Relaxed structures: Pna21 BiInO3(100) on Cmce KO(110)

2 cells of BiInO3(100) on 3 of KO(110), with [001] along [1-1-2]; the film is strained by +3.7% and −4.6% in the plane and +0.4% along its normal. The learned potential PET-MAD placed the film on the substrate, for up to three pairs of terminations. DFT then relaxed up to 6 Å on each side of the interface, with the rest of the substrate held and the rest of the film rigid, and the same atoms of each slab alone.

The strained slab of Pna21 BiInO3(100) alone (28 Bi, 28 In and 84 O atoms), relaxed in r2SCAN+rVV10:
140
Lattice="4.8002 6.4235 0 -9.6004 6.4235 0 0 0 33.6" pbc="T T F"
O -1.258 7.376 6.815
O -6.059 10.588 6.815
O -3.378 4.313 6.853
O -8.178 7.525 6.853
Bi 4.367 6.525 7.257
Bi -0.434 9.737 7.257
O -0.164 4.374 7.39
O -4.964 7.585 7.389
Bi 1.797 3.479 7.942
In 0.236 6.402 7.894
Bi -3.003 6.691 7.941
In -4.564 9.614 7.894
In -1.923 3.34 7.956
In -6.723 6.552 7.955
O 1.014 8.403 8.1
O -3.786 11.614 8.1
O 2.025 5.583 8.772
O -2.775 8.795 8.772
O -0.869 1.655 8.851
O -5.669 4.867 8.851
O -0.947 6.539 9.659
O -5.748 9.75 9.659
O -2.653 3.861 9.901
O -7.453 7.072 9.901
O 0.941 3.57 10.431
O -3.859 6.781 10.43
Bi 1.647 8.118 10.497
Bi -3.153 11.33 10.496
In 0.354 1.588 10.724
In -4.447 4.8 10.724
In 2.716 4.822 10.764
In -2.084 8.034 10.764
O -0.261 9.165 11.026
O -5.061 12.377 11.026
Bi -0.726 4.918 11.153
Bi -5.526 8.129 11.153
O 1.232 6.043 11.793
O -3.568 9.254 11.793
O -1.477 2.08 12.013
O -6.278 5.292 12.013
O -1.474 6.897 12.54
O -6.274 10.109 12.54
O -3.593 4.423 12.784
O -8.393 7.634 12.784
O -0.27 4.357 13.51
Bi 4.1 6.556 13.46
O -5.07 7.569 13.51
Bi -0.7 9.768 13.46
In -2.048 3.224 13.781
In -6.848 6.436 13.781
In 0.348 6.41 13.774
In -4.452 9.621 13.774
Bi 1.676 3.345 14.108
Bi -3.124 6.557 14.108
O 0.98 8.382 14.082
O -3.82 11.593 14.082
O 2.074 5.491 14.768
O -2.727 8.703 14.768
O -0.932 1.731 15.007
O -5.733 4.943 15.007
O -0.931 6.549 15.546
O -5.732 9.761 15.546
O -2.726 3.888 15.782
O -7.527 7.099 15.782
Bi 1.679 8.162 16.448
Bi -3.121 11.374 16.448
O 0.978 3.564 16.467
O -3.823 6.775 16.467
In 0.347 1.591 16.777
In -4.453 4.802 16.777
In 2.75 4.83 16.772
In -2.05 8.042 16.772
O -0.271 9.174 17.045
O -5.071 12.386 17.045
Bi -0.702 4.952 17.092
Bi -5.502 8.164 17.092
O 1.209 6.029 17.768
O -3.592 9.241 17.768
O -1.477 2.08 18.011
O -6.278 5.292 18.011
O -1.474 6.897 18.539
O -6.274 10.109 18.539
O -3.593 4.423 18.782
O -8.393 7.634 18.782
O -0.27 4.357 19.508
Bi 4.1 6.556 19.458
O -5.07 7.569 19.508
Bi -0.7 9.768 19.458
In -2.048 3.224 19.78
In -6.848 6.436 19.78
In 0.348 6.41 19.773
In -4.452 9.621 19.773
Bi 1.676 3.345 20.106
Bi -3.124 6.557 20.106
O 0.98 8.382 20.081
O -3.82 11.593 20.081
O 2.074 5.491 20.767
O -2.727 8.703 20.767
O -0.932 1.731 21.006
O -5.733 4.943 21.006
O -0.931 6.549 21.544
O -5.732 9.761 21.544
O -2.714 3.934 21.756
O -7.514 7.145 21.756
Bi 1.678 8.127 22.377
Bi -3.122 11.339 22.377
O 0.975 3.549 22.474
O -3.825 6.761 22.474
In 0.358 1.554 22.806
In -4.442 4.766 22.806
In 2.77 4.807 22.815
In -2.031 8.018 22.815
Bi -0.747 4.897 23.041
Bi -5.547 8.108 23.041
O -0.235 9.138 23.074
O -5.035 12.35 23.074
O 1.198 6.079 23.622
O -3.602 9.29 23.622
O -1.485 2.12 23.881
O -6.286 5.331 23.881
O -1.535 6.865 24.663
O -6.335 10.076 24.663
O -3.465 4.533 24.84
O -8.265 7.745 24.84
O -0.257 4.417 25.499
O -5.058 7.629 25.499
In 0.474 6.519 25.581
Bi 4.063 6.62 25.631
In -4.326 9.73 25.581
Bi -0.737 9.832 25.631
In -2.058 3.129 25.669
In -6.859 6.341 25.669
Bi 1.522 3.404 26.195
Bi -3.278 6.615 26.195
O 0.912 8.478 26.18
O -3.888 11.69 26.18
O 2.02 5.508 26.543
O -2.781 8.719 26.543
O -0.701 2.005 26.777
O -5.501 5.216 26.777
